Relaxed structures: CrRh8

Films of CrRh8 were cut with (100) or (110) faces. Each has the bulk's composition, and bare surfaces. Indices refer to the conventional cell of the ordered crystal (I4/mmm). On the cubic axes of the simpler crystal in which Cr and Rh aren't told apart, (100) is of the type {110} and (110) is of the type {100}. The in-plane lattice was held at the bulk's, and all atoms relaxed.

CrRh8 (I4/mmm), relaxed in r2SCAN+rVV10:
{"group": "I4/mmm", "cell": {"a": 7.995, "c": 3.755}, "sites": [["Cr", "2a", 0, 0, 0], ["Rh", "8h", 0.1612, 0.1612, 0.5], ["Rh", "8i", 0, 0.3292, 0]]}

The (100) surface of CrRh8 (I4/mmm), 8.0 Å film, relaxed in r2SCAN:
18
Lattice="8.0207 0 0 0 3.7657 0 0 0 19.7132" pbc="T T F"
Rh 0 0 6.599
Rh 2.744 0 6.619
Rh 5.277 0 6.619
Rh 1.38 1.883 7.841
Rh 6.641 1.883 7.841
Cr 4.01 1.883 7.969
Rh 2.725 0 9.123
Rh 5.296 0 9.123
Rh 0 0 9.18
Rh 4.01 1.883 10.533
Rh 1.285 1.883 10.591
Rh 6.735 1.883 10.591
Cr 0 0 11.744
Rh 2.631 0 11.872
Rh 5.39 0 11.872
Rh 1.267 1.883 13.094
Rh 4.01 1.883 13.114
Rh 6.754 1.883 13.094

The (100) surface of CrRh8 (I4/mmm), 8.0 Å film, relaxed in PBEsol:
18
Lattice="7.9783 0 0 0 3.7485 0 0 0 19.7132" pbc="T T F"
Rh 0 0 6.611
Rh 2.726 0 6.637
Rh 5.253 0 6.637
Rh 1.366 1.874 7.854
Rh 6.612 1.874 7.854
Cr 3.989 1.874 7.968
Rh 2.707 0 9.134
Rh 5.272 0 9.134
Rh 0 0 9.184
Rh 3.989 1.874 10.529
Rh 1.282 1.874 10.58
Rh 6.696 1.874 10.58
Cr 0 0 11.745
Rh 2.623 0 11.859
Rh 5.355 0 11.859
Rh 1.264 1.874 13.076
Rh 3.989 1.874 13.102
Rh 6.715 1.874 13.076

The (100) surface of CrRh8 (I4/mmm), 8.0 Å film, relaxed in r2SCAN+rVV10:
18
Lattice="7.9946 0 0 0 3.7548 0 0 0 19.7132" pbc="T T F"
Rh 0 0 6.603
Rh 2.733 0 6.625
Rh 5.261 0 6.625
Rh 1.373 1.877 7.848
Rh 6.621 1.877 7.848
Cr 3.997 1.877 7.971
Rh 2.714 0 9.126
Rh 5.28 0 9.126
Rh 0 0 9.182
Rh 3.997 1.877 10.531
Rh 1.283 1.877 10.587
Rh 6.712 1.877 10.587
Cr 0 0 11.742
Rh 2.624 0 11.866
Rh 5.37 0 11.866
Rh 1.264 1.877 13.089
Rh 3.997 1.877 13.111
Rh 6.73 1.877 13.089

The (110) surface of CrRh8 (I4/mmm), 11.3 Å film, relaxed in r2SCAN:
18
Lattice="3.7657 0 0 -1.8829 5.6715 0 0 0 22.3569" pbc="T T F"
Rh 0 0 6.558
Rh 1.883 1.867 6.554
Rh 0 3.805 6.554
Cr 1.883 0 8.308
Rh 0 1.827 8.347
Rh 1.883 3.845 8.347
Rh 0 0 10.176
Rh 1.883 1.87 10.205
Rh 0 3.802 10.205
Rh 1.883 0 12.181
Rh 0 1.87 12.152
Rh 1.883 3.802 12.152
Cr 0 0 14.048
Rh 1.883 1.827 14.01
Rh 0 3.845 14.01
Rh 1.883 0 15.799
Rh 0 1.867 15.803
Rh 1.883 3.805 15.803

The (110) surface of CrRh8 (I4/mmm), 11.3 Å film, relaxed in PBEsol:
18
Lattice="3.7485 0 0 -1.8742 5.6415 0 0 0 22.3569" pbc="T T F"
Rh 0 0 6.583
Rh 1.874 1.858 6.573
Rh 0 3.783 6.573
Cr 1.874 0 8.323
Rh 0 1.825 8.36
Rh 1.874 3.816 8.36
Rh 0 0 10.185
Rh 1.874 1.861 10.214
Rh 0 3.781 10.214
Rh 0 1.861 12.143
Rh 1.874 3.781 12.143
Rh 1.874 0 12.172
Cr 0 0 14.034
Rh 1.874 1.825 13.996
Rh 0 3.816 13.996
Rh 1.874 0 15.774
Rh 0 1.858 15.784
Rh 1.874 3.783 15.784

The (110) surface of CrRh8 (I4/mmm), 11.3 Å film, relaxed in r2SCAN+rVV10:
18
Lattice="3.7548 0 0 -1.8774 5.653 0 0 0 22.3569" pbc="T T F"
Rh 0 0 6.567
Rh 1.877 1.861 6.561
Rh 0 3.792 6.561
Cr 1.877 0 8.32
Rh 0 1.823 8.354
Rh 1.877 3.83 8.354
Rh 0 0 10.18
Rh 1.877 1.864 10.209
Rh 0 3.789 10.209
Rh 0 1.864 12.148
Rh 1.877 3.789 12.148
Rh 1.877 0 12.177
Cr 0 0 14.037
Rh 1.877 1.823 14.003
Rh 0 3.83 14.003
Rh 1.877 0 15.79
Rh 0 1.861 15.795
Rh 1.877 3.792 15.795
